Relaxed structures from a DFT study of the reaction O-H* + SiH2Cl2 → O-SiH2Cl* + HCl (first ligand exchange) on Si(100)-(2×1), with one OH and one H on each dimer, and every OH on the same side of the row

They can include metastable forms, forms that only their symmetry keeps from distorting, and reference structures, such as a clean host or a free molecule. Many lattices were held, and may come from another functional. Learned potentials proposed many of the starting structures, and made any amorphous part.

A slab (2 Cl, 26 H, 4 O and 57 Si atoms), relaxed in r2SCAN+rVV10 with the first 32 atoms held:
89
Lattice="10.8715 0 0 0 10.8715 0 0 0 27.5" pbc="T T F"
H 0.806 0.806 6.006
H 6.239 0.804 6
H 1.912 1.912 6.006
H 7.35 1.914 6
H 3.524 3.524 6.006
H 8.957 3.522 6
H 4.63 4.63 6.006
H 10.068 4.632 6
H 0.804 6.239 6
H 6.242 6.242 6.006
H 7.348 7.348 6.006
H 1.914 7.35 6
H 3.522 8.957 6
H 8.959 8.959 6.006
H 4.632 10.068 6
H 10.066 10.066 6.006
Si 0 0 6.928
Si 5.436 0 6.928
Si 2.718 2.718 6.928
Si 8.154 2.718 6.928
Si 0 5.436 6.928
Si 5.436 5.436 6.928
Si 2.718 8.154 6.928
Si 8.154 8.154 6.928
Si 4.077 1.359 8.287
Si 9.513 1.359 8.287
Si 1.359 4.077 8.287
Si 6.795 4.077 8.287
Si 4.077 6.795 8.287
Si 9.513 6.795 8.287
Si 1.359 9.513 8.287
Si 6.795 9.513 8.287
Si 8.127 0.026 9.641
Si 5.455 2.704 9.645
Si 10.849 2.741 9.645
Si 8.177 5.407 9.638
Si 2.697 5.456 9.645
Si 0.031 8.129 9.639
Si 5.412 8.178 9.643
Si 2.733 10.852 9.646
Si 1.353 1.362 10.932
Si 4.079 4.085 10.934
Si 6.792 6.783 10.907
Si 9.516 9.511 10.901
Si 6.791 1.367 11.077
Si 9.514 4.075 11.081
Si 1.365 6.794 11.082
Si 4.071 9.515 11.077
Si 8.182 8.121 12.197
Si 10.864 10.858 12.241
Si 2.734 2.705 12.251
Si 5.442 5.445 12.255
Si 5.433 0.004 12.466
Si 8.148 2.726 12.482
Si 0.003 5.433 12.478
Si 2.726 8.149 12.483
Si 6.886 9.42 13.632
Si 9.548 1.264 13.735
Si 1.469 4.038 13.724
Si 6.724 4.154 13.739
Si 9.446 6.859 13.724
Si 1.278 9.568 13.717
Si 4.023 1.43 13.754
Si 4.168 6.747 13.753
Si 0.55 2.186 14.825
Si 2.231 0.459 14.948
Si 7.651 5.951 14.946
Si 10.364 8.652 14.943
Si 4.944 3.228 14.97
Si 3.251 4.966 14.986
Si 5.969 7.701 14.953
Si 8.606 10.317 14.951
H 2.538 0.066 16.348
H 8.039 5.577 16.339
H 10.737 8.286 16.341
O 10.774 2.678 16.438
H 5.341 2.856 16.359
O 7.931 10.545 16.441
H 9.776 2.673 16.469
O 2.844 5.524 16.48
O 5.58 8.249 16.461
H 6.154 8.953 16.794
H 8.234 0.393 17.03
H 2.652 4.84 17.14
Cl 2.386 2.67 17.81
Cl 8.727 2.18 18.125
Si 0.274 2.366 18.138
H 0.34 0.949 18.505
H 0.083 3.485 19.059

A slab (2 Cl, 26 H, 4 O and 57 Si atoms), relaxed in r2SCAN+rVV10 with the first 32 atoms held:
89
Lattice="10.8715 0 0 0 10.8715 0 0 0 27.5" pbc="T T F"
H 0.806 0.806 6.006
H 6.239 0.804 6
H 1.912 1.912 6.006
H 7.35 1.914 6
H 3.524 3.524 6.006
H 8.957 3.522 6
H 4.63 4.63 6.006
H 10.068 4.632 6
H 0.804 6.239 6
H 6.242 6.242 6.006
H 7.348 7.348 6.006
H 1.914 7.35 6
H 3.522 8.957 6
H 8.959 8.959 6.006
H 4.632 10.068 6
H 10.066 10.066 6.006
Si 0 0 6.928
Si 5.436 0 6.928
Si 2.718 2.718 6.928
Si 8.154 2.718 6.928
Si 0 5.436 6.928
Si 5.436 5.436 6.928
Si 2.718 8.154 6.928
Si 8.154 8.154 6.928
Si 4.077 1.359 8.287
Si 9.513 1.359 8.287
Si 1.359 4.077 8.287
Si 6.795 4.077 8.287
Si 4.077 6.795 8.287
Si 9.513 6.795 8.287
Si 1.359 9.513 8.287
Si 6.795 9.513 8.287
Si 8.13 0.027 9.639
Si 5.455 2.704 9.646
Si 10.847 2.741 9.643
Si 8.177 5.408 9.641
Si 2.697 5.457 9.642
Si 0.028 8.13 9.641
Si 5.413 8.175 9.64
Si 2.734 10.852 9.644
Si 1.352 1.362 10.925
Si 4.077 4.086 10.932
Si 6.792 6.787 10.91
Si 9.517 9.518 10.905
Si 6.802 1.371 11.075
Si 9.51 4.07 11.083
Si 1.361 6.787 11.078
Si 4.074 9.513 11.07
Si 2.72 2.714 12.241
Si 8.174 8.136 12.201
Si 10.866 10.867 12.245
Si 5.446 5.439 12.256
Si 5.444 0.003 12.451
Si 8.156 2.718 12.499
Si 0.003 5.422 12.475
Si 2.727 8.143 12.469
Si 4.026 1.43 13.71
Si 1.438 4.008 13.737
Si 4.156 6.738 13.742
Si 9.444 6.856 13.704
Si 6.882 9.433 13.654
Si 1.287 9.561 13.705
Si 9.57 1.269 13.759
Si 6.73 4.153 13.751
Si 2.252 0.46 14.905
Si 0.546 2.169 14.919
Si 4.921 3.227 14.939
Si 7.647 5.971 14.935
Si 5.951 7.695 14.938
Si 10.378 8.63 14.927
Si 8.647 10.305 14.947
Si 3.226 4.955 14.963
H 2.613 0.087 16.304
H 5.255 2.84 16.34
H 8.037 5.658 16.34
H 10.746 8.26 16.325
O 0.134 2.539 16.533
O 2.836 5.489 16.479
O 5.542 8.202 16.462
O 8.17 10.535 16.523
H 7.978 0.575 16.793
H 9.286 2.811 16.832
H 6.156 8.837 16.851
H 2.692 4.811 17.15
Cl 8.022 2.783 17.18
Si 0.714 2.052 17.987
H 0.7 0.584 18.106
Cl 2.672 2.657 18.196
H 10.796 2.733 19.024

A slab (2 Cl, 26 H, 4 O and 57 Si atoms), relaxed in r2SCAN+rVV10 with the first 32 atoms held:
89
Lattice="10.8715 0 0 0 10.8715 0 0 0 27.5" pbc="T T F"
H 0.806 0.806 6.005
H 6.239 0.804 6
H 1.912 1.912 6.005
H 7.35 1.914 6
H 3.524 3.524 6.005
H 8.957 3.522 6
H 4.63 4.63 6.005
H 10.068 4.632 6
H 0.804 6.239 6
H 6.242 6.242 6.005
H 7.348 7.348 6.005
H 1.914 7.35 6
H 3.522 8.957 6
H 8.959 8.959 6.005
H 4.632 10.068 6
H 10.066 10.066 6.005
Si 0 0 6.928
Si 5.436 0 6.928
Si 2.718 2.718 6.928
Si 8.154 2.718 6.928
Si 0 5.436 6.928
Si 5.436 5.436 6.928
Si 2.718 8.154 6.928
Si 8.154 8.154 6.928
Si 4.077 1.359 8.287
Si 9.513 1.359 8.287
Si 1.359 4.077 8.287
Si 6.795 4.077 8.287
Si 4.077 6.795 8.287
Si 9.513 6.795 8.287
Si 1.359 9.513 8.287
Si 6.795 9.513 8.287
Si 8.132 0.025 9.643
Si 5.466 2.7 9.64
Si 10.846 2.74 9.642
Si 8.17 5.408 9.642
Si 2.696 5.46 9.642
Si 0.025 8.14 9.642
Si 5.411 8.175 9.642
Si 2.733 10.844 9.642
Si 1.344 1.348 10.919
Si 4.089 4.085 10.913
Si 6.785 6.785 10.919
Si 9.52 9.525 10.923
Si 6.803 1.367 11.079
Si 9.506 4.07 11.078
Si 1.364 6.804 11.075
Si 4.07 9.506 11.077
Si 2.748 2.687 12.195
Si 8.177 8.128 12.208
Si 10.86 0.01 12.277
Si 5.429 5.44 12.266
Si 8.161 2.713 12.5
Si 0.002 5.437 12.45
Si 2.72 8.151 12.494
Si 5.44 10.868 12.453
Si 1.448 3.987 13.631
Si 4.016 1.416 13.709
Si 6.727 4.147 13.738
Si 9.454 6.857 13.718
Si 6.875 9.422 13.651
Si 1.289 9.585 13.739
Si 9.57 1.293 13.801
Si 4.137 6.727 13.777
Si 2.225 0.509 14.939
Si 0.544 2.25 14.929
Si 4.932 3.206 14.929
Si 3.188 4.882 14.925
Si 7.651 5.953 14.931
Si 5.954 7.683 14.945
Si 10.367 8.65 14.941
Si 8.612 10.318 14.952
H 2.6 0.159 16.341
H 5.272 2.822 16.33
H 8.029 5.611 16.337
H 10.723 8.271 16.342
O 2.532 5.125 16.447
O 0.194 2.828 16.46
H 8.338 2.835 16.464
O 5.541 8.177 16.475
O 7.938 10.541 16.457
H 0.813 3.51 16.76
H 6.105 8.877 16.831
H 3.093 5.555 17.102
H 8.474 0.075 17.155
Si 8.637 3.157 17.868
H 9.574 4.256 18.121
Cl 9.313 1.45 18.812
Cl 6.867 3.673 18.769

A slab (2 Cl, 26 H, 4 O and 57 Si atoms), relaxed in r2SCAN+rVV10 with the first 32 atoms held:
89
Lattice="10.8715 0 0 0 10.8715 0 0 0 27.5" pbc="T T F"
H 0.806 0.806 6.005
H 6.239 0.804 6
H 1.912 1.912 6.005
H 7.35 1.914 6
H 3.524 3.524 6.005
H 8.957 3.522 6
H 4.63 4.63 6.005
H 10.068 4.632 6
H 0.804 6.239 6
H 6.242 6.242 6.005
H 7.348 7.348 6.005
H 1.914 7.35 6
H 3.522 8.957 6
H 8.959 8.959 6.005
H 4.632 10.068 6
H 10.066 10.066 6.005
Si 0 0 6.928
Si 5.436 0 6.928
Si 2.718 2.718 6.928
Si 8.154 2.718 6.928
Si 0 5.436 6.928
Si 5.436 5.436 6.928
Si 2.718 8.154 6.928
Si 8.154 8.154 6.928
Si 4.077 1.359 8.287
Si 9.513 1.359 8.287
Si 1.359 4.077 8.287
Si 6.795 4.077 8.287
Si 4.077 6.795 8.287
Si 9.513 6.795 8.287
Si 1.359 9.513 8.287
Si 6.795 9.513 8.287
Si 8.13 0.022 9.64
Si 5.453 2.695 9.643
Si 10.85 2.742 9.642
Si 8.179 5.416 9.641
Si 2.693 5.457 9.641
Si 0.019 8.127 9.641
Si 5.414 8.178 9.642
Si 2.741 10.855 9.642
Si 1.363 1.367 10.92
Si 4.065 4.072 10.922
Si 6.799 6.798 10.917
Si 9.506 9.506 10.914
Si 6.794 1.359 11.074
Si 9.517 4.081 11.078
Si 1.354 6.787 11.076
Si 4.081 9.518 11.074
Si 5.45 5.418 12.218
Si 8.156 8.149 12.249
Si 0.014 10.853 12.214
Si 2.712 2.721 12.263
Si 5.444 0.001 12.479
Si 8.159 2.716 12.464
Si 0.007 5.426 12.491
Si 2.721 8.149 12.455
Si 9.588 1.27 13.682
Si 4.02 1.431 13.728
Si 6.729 4.137 13.716
Si 4.15 6.712 13.677
Si 9.451 6.864 13.732
Si 6.864 9.443 13.739
Si 1.294 9.568 13.705
Si 1.421 4.001 13.776
Si 2.233 0.477 14.918
Si 0.495 2.15 14.939
Si 4.937 3.229 14.942
Si 7.636 5.946 14.913
Si 5.91 7.637 14.926
Si 10.379 8.661 14.936
Si 8.667 10.375 14.941
Si 3.232 4.954 14.95
H 2.578 0.111 16.326
H 5.315 2.864 16.341
H 7.949 5.587 16.329
H 10.769 8.305 16.332
O 10.793 2.378 16.496
O 2.775 5.428 16.475
O 5.332 7.955 16.458
O 8.191 10.824 16.47
H 10.653 5.269 16.555
H 8.756 0.608 16.896
H 3.344 6.084 16.897
H 5.904 8.473 17.035
H 0.585 2.529 17.183
Si 10.156 4.991 17.912
H 9 4.088 17.985
Cl 9.635 6.764 18.791
Cl 0.804 4.157 19.02

A slab (2 Cl, 26 H, 4 O and 57 Si atoms), relaxed in r2SCAN+rVV10 with the first 32 atoms held:
89
Lattice="10.8715 0 0 0 10.8715 0 0 0 27.5" pbc="T T F"
H 0.806 0.806 6.006
H 6.239 0.804 6
H 1.912 1.912 6.006
H 7.35 1.914 6
H 3.524 3.524 6.006
H 8.957 3.522 6
H 4.63 4.63 6.006
H 10.068 4.632 6
H 0.804 6.239 6
H 6.242 6.242 6.006
H 7.348 7.348 6.006
H 1.914 7.35 6
H 3.522 8.957 6
H 8.959 8.959 6.006
H 4.632 10.068 6
H 10.066 10.066 6.006
Si 0 0 6.928
Si 5.436 0 6.928
Si 2.718 2.718 6.928
Si 8.154 2.718 6.928
Si 0 5.436 6.928
Si 5.436 5.436 6.928
Si 2.718 8.154 6.928
Si 8.154 8.154 6.928
Si 4.077 1.359 8.287
Si 9.513 1.359 8.287
Si 1.359 4.077 8.287
Si 6.795 4.077 8.287
Si 4.077 6.795 8.287
Si 9.513 6.795 8.287
Si 1.359 9.513 8.287
Si 6.795 9.513 8.287
Si 8.132 0.025 9.643
Si 5.464 2.699 9.64
Si 10.847 2.74 9.642
Si 8.172 5.409 9.642
Si 2.696 5.46 9.642
Si 0.024 8.139 9.642
Si 5.412 8.175 9.642
Si 2.734 10.846 9.643
Si 1.344 1.349 10.921
Si 4.085 4.083 10.913
Si 6.786 6.785 10.917
Si 9.518 9.523 10.922
Si 6.802 1.366 11.079
Si 9.507 4.071 11.079
Si 1.363 6.802 11.074
Si 4.071 9.508 11.076
Si 2.742 2.692 12.202
Si 8.174 8.129 12.21
Si 10.86 0.006 12.272
Si 5.432 5.435 12.258
Si 8.16 2.713 12.497
Si 0.002 5.436 12.455
Si 2.72 8.151 12.488
Si 5.44 10.868 12.455
Si 1.444 3.99 13.648
Si 4.015 1.418 13.709
Si 6.727 4.145 13.735
Si 9.453 6.858 13.717
Si 6.872 9.421 13.659
Si 1.29 9.583 13.736
Si 9.569 1.288 13.792
Si 4.139 6.722 13.76
Si 2.225 0.507 14.937
Si 0.535 2.241 14.929
Si 4.932 3.207 14.929
Si 3.193 4.891 14.928
Si 7.65 5.953 14.927
Si 5.946 7.675 14.94
Si 10.369 8.65 14.94
Si 8.614 10.319 14.952
H 2.599 0.155 16.339
H 5.275 2.82 16.328
H 8.029 5.613 16.334
H 10.726 8.27 16.341
O 0.152 2.785 16.464
H 8.277 2.848 16.474
O 2.563 5.166 16.452
O 5.505 8.145 16.47
O 7.948 10.554 16.457
H 0.771 3.446 16.805
H 6.065 8.831 16.857
H 8.478 0.107 17.147
H 3.124 5.64 17.076
Si 8.575 3.196 17.872
H 9.544 4.273 18.099
Cl 6.82 3.781 18.758
Cl 9.208 1.497 18.856

A slab (24 H, 4 O and 56 Si atoms), relaxed in r2SCAN+rVV10 with the first 32 atoms held:
84
Lattice="10.8715 0 0 0 10.8715 0 0 0 27.5" pbc="T T F"
H 0.806 0.806 6.006
H 6.239 0.804 6
H 1.912 1.912 6.006
H 7.35 1.914 6
H 3.524 3.524 6.006
H 8.957 3.522 6
H 4.63 4.63 6.006
H 10.068 4.632 6
H 0.804 6.239 6
H 6.242 6.242 6.006
H 7.348 7.348 6.006
H 1.914 7.35 6
H 3.522 8.957 6
H 8.959 8.959 6.006
H 4.632 10.068 6
H 10.066 10.066 6.006
Si 0 0 6.928
Si 5.436 0 6.928
Si 2.718 2.718 6.928
Si 8.154 2.718 6.928
Si 0 5.436 6.928
Si 5.436 5.436 6.928
Si 2.718 8.154 6.928
Si 8.154 8.154 6.928
Si 4.077 1.359 8.287
Si 9.513 1.359 8.287
Si 1.359 4.077 8.287
Si 6.795 4.077 8.287
Si 4.077 6.795 8.287
Si 9.513 6.795 8.287
Si 1.359 9.513 8.287
Si 6.795 9.513 8.287
Si 8.131 0.024 9.642
Si 5.457 2.702 9.644
Si 10.848 2.741 9.641
Si 8.172 5.412 9.641
Si 2.696 5.459 9.643
Si 0.028 8.132 9.641
Si 5.412 8.177 9.642
Si 2.737 10.847 9.643
Si 1.354 1.356 10.917
Si 4.079 4.085 10.925
Si 6.788 6.79 10.917
Si 9.518 9.515 10.913
Si 6.795 1.364 11.076
Si 9.509 4.075 11.075
Si 1.365 6.798 11.08
Si 4.074 9.509 11.078
Si 2.729 2.703 12.225
Si 8.174 8.134 12.215
Si 0.002 10.868 12.245
Si 5.433 5.443 12.258
Si 5.436 0 12.464
Si 8.156 2.716 12.48
Si 0.005 5.429 12.464
Si 2.728 8.148 12.491
Si 9.579 1.285 13.739
Si 4.012 1.424 13.723
Si 1.438 3.997 13.694
Si 6.725 4.146 13.728
Si 9.451 6.854 13.715
Si 6.875 9.427 13.671
Si 1.294 9.582 13.726
Si 4.152 6.73 13.771
Si 2.221 0.5 14.944
Si 0.523 2.211 14.938
Si 4.93 3.217 14.936
Si 7.654 5.942 14.933
Si 10.374 8.649 14.927
Si 8.64 10.335 14.923
Si 3.208 4.921 14.953
Si 5.96 7.679 14.96
H 2.582 0.145 16.348
H 5.293 2.844 16.337
H 8.041 5.567 16.33
H 10.726 8.287 16.333
O 0.19 2.613 16.531
O 2.758 5.371 16.486
O 5.557 8.18 16.487
O 8.05 10.64 16.458
H 10.354 3.254 16.653
H 6.117 8.881 16.841
H 2.271 4.71 16.989
H 8.676 0.136 17.09

A slab (1 Cl, 25 H, 4 O and 57 Si atoms), relaxed in r2SCAN+rVV10 with the first 32 atoms held:
87
Lattice="10.8715 0 0 0 10.8715 0 0 0 27.5" pbc="T T F"
H 0.806 0.806 6.005
H 6.239 0.804 6
H 1.912 1.912 6.005
H 7.35 1.914 6
H 3.524 3.524 6.005
H 8.957 3.522 6
H 4.63 4.63 6.005
H 10.068 4.632 6
H 0.804 6.239 6
H 6.242 6.242 6.005
H 7.348 7.348 6.005
H 1.914 7.35 6
H 3.522 8.957 6
H 8.959 8.959 6.005
H 4.632 10.068 6
H 10.066 10.066 6.005
Si 0 0 6.928
Si 5.436 0 6.928
Si 2.718 2.718 6.928
Si 8.154 2.718 6.928
Si 0 5.436 6.928
Si 5.436 5.436 6.928
Si 2.718 8.154 6.928
Si 8.154 8.154 6.928
Si 4.077 1.359 8.287
Si 9.513 1.359 8.287
Si 1.359 4.077 8.287
Si 6.795 4.077 8.287
Si 4.077 6.795 8.287
Si 9.513 6.795 8.287
Si 1.359 9.513 8.287
Si 6.795 9.513 8.287
Si 8.132 0.025 9.64
Si 5.46 2.697 9.64
Si 10.848 2.74 9.645
Si 8.177 5.41 9.641
Si 2.695 5.457 9.64
Si 0.022 8.132 9.64
Si 5.413 8.176 9.641
Si 2.735 10.852 9.643
Si 1.352 1.359 10.926
Si 4.078 4.078 10.916
Si 6.793 6.789 10.913
Si 9.513 9.516 10.916
Si 6.803 1.367 11.075
Si 9.511 4.074 11.083
Si 1.355 6.79 11.072
Si 4.075 9.515 11.072
Si 2.729 2.711 12.234
Si 5.446 5.424 12.238
Si 8.166 8.138 12.221
Si 10.869 10.865 12.25
Si 5.445 0.003 12.456
Si 8.16 2.716 12.492
Si 0.001 5.431 12.477
Si 2.717 8.146 12.462
Si 4.028 1.428 13.712
Si 1.436 4.001 13.719
Si 6.727 4.146 13.739
Si 4.142 6.717 13.706
Si 9.444 6.862 13.724
Si 6.872 9.437 13.682
Si 1.289 9.563 13.718
Si 9.581 1.281 13.755
Si 2.255 0.465 14.913
Si 0.565 2.169 14.927
Si 4.93 3.222 14.945
Si 3.213 4.936 14.948
Si 7.63 5.967 14.927
Si 5.919 7.671 14.914
Si 10.366 8.652 14.941
Si 8.632 10.345 14.951
H 2.602 0.124 16.324
H 5.287 2.845 16.345
H 7.958 5.656 16.348
H 10.734 8.276 16.339
O 5.408 8.079 16.446
O 0.277 2.523 16.526
O 2.693 5.35 16.474
O 8.066 10.65 16.484
H 10.308 4.926 16.813
H 8.331 0.607 16.905
H 3.243 5.985 16.946
H 5.955 8.722 16.911
Si 10.357 3.593 17.441
Cl 8.393 2.942 17.605
H 0.044 3.603 18.801

A slab (1 Cl, 25 H, 4 O and 57 Si atoms), relaxed in r2SCAN+rVV10 with the first 32 atoms held:
87
Lattice="10.8715 0 0 0 10.8715 0 0 0 27.5" pbc="T T F"
H 0.806 0.806 6.005
H 6.239 0.804 6
H 1.912 1.912 6.005
H 7.35 1.914 6
H 3.524 3.524 6.005
H 8.957 3.522 6
H 4.63 4.63 6.005
H 10.068 4.632 6
H 0.804 6.239 6
H 6.242 6.242 6.005
H 7.348 7.348 6.005
H 1.914 7.35 6
H 3.522 8.957 6
H 8.959 8.959 6.005
H 4.632 10.068 6
H 10.066 10.066 6.005
Si 0 0 6.928
Si 5.436 0 6.928
Si 2.718 2.718 6.928
Si 8.154 2.718 6.928
Si 0 5.436 6.928
Si 5.436 5.436 6.928
Si 2.718 8.154 6.928
Si 8.154 8.154 6.928
Si 4.077 1.359 8.287
Si 9.513 1.359 8.287
Si 1.359 4.077 8.287
Si 6.795 4.077 8.287
Si 4.077 6.795 8.287
Si 9.513 6.795 8.287
Si 1.359 9.513 8.287
Si 6.795 9.513 8.287
Si 8.131 0.024 9.642
Si 5.459 2.698 9.64
Si 10.849 2.739 9.644
Si 8.18 5.405 9.638
Si 2.695 5.46 9.642
Si 0.025 8.134 9.64
Si 5.412 8.177 9.641
Si 2.731 10.854 9.645
Si 1.348 1.359 10.934
Si 4.079 4.078 10.916
Si 6.795 6.784 10.904
Si 9.518 9.517 10.916
Si 6.796 1.364 11.076
Si 9.512 4.069 11.082
Si 1.36 6.799 11.076
Si 4.07 9.515 11.072
Si 2.733 2.711 12.235
Si 5.447 5.428 12.235
Si 8.173 8.127 12.206
Si 10.861 10.868 12.265
Si 5.431 0.004 12.461
Si 8.157 2.708 12.489
Si 0.007 5.431 12.468
Si 2.72 8.157 12.477
Si 4.014 1.428 13.732
Si 1.447 4.013 13.708
Si 6.727 4.142 13.728
Si 4.154 6.722 13.712
Si 9.45 6.855 13.714
Si 6.866 9.419 13.652
Si 1.291 9.581 13.737
Si 9.559 1.274 13.771
Si 2.218 0.504 14.948
Si 0.521 2.227 14.921
Si 4.932 3.227 14.944
Si 7.652 5.943 14.926
Si 5.944 7.663 14.921
Si 10.37 8.643 14.937
Si 8.611 10.301 14.943
Si 3.222 4.944 14.951
H 5.301 2.858 16.344
H 8.024 5.584 16.33
H 10.719 8.273 16.342
H 2.572 0.153 16.356
O 0.146 2.745 16.457
O 2.729 5.382 16.474
O 5.473 8.117 16.45
O 7.945 10.512 16.455
H 6.019 8.808 16.847
H 3.276 6.037 16.921
H 8.516 2.598 16.964
H 8.546 10.758 17.174
Si 9.862 2.638 17.576
Cl 10.077 0.838 18.587
H 10.022 3.709 18.57

A slab (1 Cl, 25 H, 4 O and 57 Si atoms), relaxed in r2SCAN+rVV10 with the first 32 atoms held:
87
Lattice="10.8715 0 0 0 10.8715 0 0 0 27.5" pbc="T T F"
H 0.806 0.806 6.005
H 6.239 0.804 6
H 1.912 1.912 6.005
H 7.35 1.914 6
H 3.524 3.524 6.005
H 8.957 3.522 6
H 4.63 4.63 6.005
H 10.068 4.632 6
H 0.804 6.239 6
H 6.242 6.242 6.005
H 7.348 7.348 6.005
H 1.914 7.35 6
H 3.522 8.957 6
H 8.959 8.959 6.005
H 4.632 10.068 6
H 10.066 10.066 6.005
Si 0 0 6.928
Si 5.436 0 6.928
Si 2.718 2.718 6.928
Si 8.154 2.718 6.928
Si 0 5.436 6.928
Si 5.436 5.436 6.928
Si 2.718 8.154 6.928
Si 8.154 8.154 6.928
Si 4.077 1.359 8.287
Si 9.513 1.359 8.287
Si 1.359 4.077 8.287
Si 6.795 4.077 8.287
Si 4.077 6.795 8.287
Si 9.513 6.795 8.287
Si 1.359 9.513 8.287
Si 6.795 9.513 8.287
Si 8.131 0.025 9.641
Si 5.459 2.696 9.641
Si 10.848 2.739 9.644
Si 8.18 5.408 9.64
Si 2.696 5.458 9.641
Si 0.021 8.134 9.641
Si 5.413 8.176 9.64
Si 2.734 10.854 9.644
Si 1.351 1.361 10.929
Si 4.077 4.075 10.916
Si 6.796 6.789 10.908
Si 9.512 9.517 10.918
Si 6.798 1.363 11.078
Si 9.511 4.069 11.083
Si 1.356 6.793 11.072
Si 4.075 9.517 11.07
Si 2.725 2.715 12.239
Si 5.453 5.42 12.229
Si 8.16 8.141 12.22
Si 10.868 10.867 12.253
Si 5.439 0 12.465
Si 8.158 2.71 12.492
Si 0.004 5.427 12.472
Si 2.719 8.153 12.461
Si 4.015 1.427 13.72
Si 1.438 4.01 13.728
Si 6.73 4.143 13.737
Si 4.15 6.716 13.687
Si 9.445 6.856 13.708
Si 6.868 9.434 13.693
Si 1.292 9.571 13.723
Si 9.574 1.275 13.76
Si 2.23 0.487 14.93
Si 0.53 2.202 14.935
Si 4.924 3.227 14.938
Si 3.223 4.953 14.946
Si 7.647 5.956 14.925
Si 5.924 7.65 14.912
Si 10.377 8.631 14.931
Si 8.655 10.316 14.956
H 2.586 0.134 16.337
H 5.272 2.852 16.341
H 8.013 5.638 16.336
H 10.737 8.259 16.331
O 5.382 8.022 16.445
O 0.195 2.652 16.495
O 2.765 5.413 16.474
O 8.223 10.561 16.543
H 7.976 0.59 16.797
H 3.313 6.097 16.877
H 5.971 8.573 16.973
Cl 8.176 2.791 17.358
Si 10.19 2.619 17.841
H 10.33 1.335 18.553
H 10.511 3.785 18.679

A slab (1 Cl, 25 H, 4 O and 57 Si atoms), relaxed in r2SCAN+rVV10 with the first 32 atoms held:
87
Lattice="10.8715 0 0 0 10.8715 0 0 0 27.5" pbc="T T F"
H 0.806 0.806 6.006
H 6.239 0.804 6
H 1.912 1.912 6.006
H 7.35 1.914 6
H 3.524 3.524 6.006
H 8.957 3.522 6
H 4.63 4.63 6.006
H 10.068 4.632 6
H 0.804 6.239 6
H 6.242 6.242 6.006
H 7.348 7.348 6.006
H 1.914 7.35 6
H 3.522 8.957 6
H 8.959 8.959 6.006
H 4.632 10.068 6
H 10.066 10.066 6.006
Si 0 0 6.928
Si 5.436 0 6.928
Si 2.718 2.718 6.928
Si 8.154 2.718 6.928
Si 0 5.436 6.928
Si 5.436 5.436 6.928
Si 2.718 8.154 6.928
Si 8.154 8.154 6.928
Si 4.077 1.359 8.287
Si 9.513 1.359 8.287
Si 1.359 4.077 8.287
Si 6.795 4.077 8.287
Si 4.077 6.795 8.287
Si 9.513 6.795 8.287
Si 1.359 9.513 8.287
Si 6.795 9.513 8.287
Si 8.132 0.025 9.641
Si 5.46 2.697 9.641
Si 10.848 2.741 9.645
Si 8.177 5.411 9.642
Si 2.696 5.457 9.64
Si 0.022 8.133 9.641
Si 5.414 8.176 9.642
Si 2.736 10.853 9.644
Si 1.353 1.359 10.927
Si 4.078 4.077 10.916
Si 6.795 6.79 10.916
Si 9.513 9.516 10.917
Si 6.804 1.367 11.077
Si 9.512 4.074 11.083
Si 1.355 6.79 11.072
Si 4.075 9.515 11.073
Si 2.729 2.712 12.236
Si 5.447 5.423 12.237
Si 8.166 8.14 12.226
Si 10.87 10.865 12.25
Si 5.447 0.002 12.459
Si 8.162 2.716 12.493
Si 0.002 5.431 12.478
Si 2.717 8.146 12.462
Si 4.028 1.428 13.714
Si 1.438 4.003 13.722
Si 6.729 4.146 13.74
Si 4.143 6.717 13.704
Si 9.446 6.862 13.727
Si 6.873 9.439 13.69
Si 1.29 9.563 13.717
Si 9.584 1.281 13.754
Si 2.255 0.465 14.914
Si 0.565 2.17 14.928
Si 4.931 3.223 14.945
Si 3.216 4.938 14.949
Si 7.631 5.967 14.928
Si 5.918 7.669 14.915
Si 10.369 8.653 14.943
Si 8.638 10.349 14.957
H 2.603 0.118 16.324
H 5.288 2.845 16.345
H 7.961 5.654 16.348
H 10.74 8.279 16.341
O 5.399 8.068 16.447
O 0.272 2.522 16.527
O 2.701 5.359 16.474
O 8.09 10.664 16.494
H 10.317 4.931 16.832
H 8.326 0.642 16.89
H 3.249 6.003 16.937
H 5.95 8.699 16.924
Si 10.344 3.587 17.442
Cl 8.371 2.952 17.562
H 0.007 3.574 18.812
